Relaxed structures: P42/nmc ZrO2(100) on F-43m SiC(110)

3 cells of ZrO2(100) on 4 of SiC(110), with [011] along [1-10]; the film is strained by −1.2% and −3.4% in the plane and +1.5% along its normal. The learned potential PET-MAD placed the film on the substrate, for up to three pairs of terminations. DFT then relaxed up to 6 Å on each side of the interface, with the rest of the substrate held and the rest of the film rigid, and the same atoms of each slab alone.

The strained slab of P42/nmc ZrO2(100) alone (66 O and 33 Zr atoms), relaxed in r2SCAN+rVV10:
99
Lattice="6.1523 0 0 0 8.7007 0 0 0 32" pbc="T T F"
O 2.613 0.905 6.793
O 4.599 2.309 6.847
O 0.562 3.805 6.793
O 2.548 5.209 6.847
O 4.664 6.705 6.794
O 0.497 8.109 6.847
Zr 4.571 0.114 7.095
Zr 2.52 3.014 7.095
Zr 0.47 5.915 7.095
Zr 1.522 0.134 8.466
Zr 5.624 3.034 8.466
Zr 3.573 5.934 8.466
O 5.572 0.822 8.693
O 1.466 2.269 8.684
O 3.521 3.722 8.693
O 5.568 5.169 8.684
O 1.47 6.622 8.693
O 3.517 8.07 8.684
O 5.012 2.601 10.495
O 2.961 5.501 10.495
O 0.911 8.401 10.495
Zr 4.796 0.274 10.608
O 2.95 1.145 10.594
Zr 2.745 3.174 10.608
O 0.9 4.045 10.594
Zr 0.694 6.074 10.608
O 5.001 6.945 10.594
Zr 1.743 0.293 12.349
O 5.668 0.888 12.35
Zr 5.845 3.193 12.349
O 3.618 3.788 12.35
Zr 3.794 6.093 12.349
O 1.567 6.688 12.35
O 1.578 2.349 12.351
O 5.679 5.25 12.351
O 3.628 8.15 12.351
Zr 4.83 0.305 14.175
O 2.944 1.146 14.177
O 5.008 2.605 14.176
Zr 2.779 3.205 14.175
O 0.893 4.046 14.177
O 2.957 5.505 14.176
Zr 0.729 6.106 14.175
O 4.995 6.947 14.177
O 0.906 8.405 14.176
Zr 1.743 0.293 15.999
O 5.668 0.888 16
O 1.578 2.349 16.002
Zr 5.845 3.193 15.999
O 3.618 3.788 16
O 5.679 5.25 16.002
Zr 3.794 6.093 15.999
O 1.567 6.688 16
O 3.628 8.15 16.002
Zr 4.83 0.305 17.825
O 2.944 1.146 17.827
O 5.008 2.605 17.826
Zr 2.779 3.205 17.825
O 0.893 4.046 17.827
O 2.957 5.505 17.826
Zr 0.729 6.106 17.825
O 4.995 6.947 17.827
O 0.906 8.405 17.826
Zr 1.743 0.293 19.65
O 5.668 0.888 19.651
O 1.578 2.349 19.652
Zr 5.845 3.193 19.65
O 3.618 3.788 19.651
O 5.679 5.25 19.652
Zr 3.794 6.093 19.65
O 1.567 6.688 19.651
O 3.628 8.15 19.652
Zr 4.796 0.277 21.382
O 2.96 1.152 21.402
Zr 2.745 3.177 21.382
O 0.909 4.053 21.402
Zr 0.694 6.077 21.382
O 5.011 6.953 21.402
O 5.021 2.604 21.503
O 2.97 5.504 21.503
O 0.919 8.404 21.503
O 5.559 0.812 23.299
O 1.454 2.261 23.325
O 3.508 3.713 23.299
O 5.556 5.161 23.325
O 1.458 6.613 23.299
O 3.505 8.062 23.325
Zr 1.516 0.13 23.538
Zr 5.617 3.03 23.538
Zr 3.566 5.93 23.538
Zr 4.569 0.112 24.903
Zr 2.518 3.012 24.903
Zr 0.467 5.912 24.903
O 2.62 0.91 25.218
O 4.602 2.31 25.16
O 0.57 3.81 25.218
O 2.551 5.21 25.16
O 4.671 6.71 25.218
O 0.5 8.11 25.16
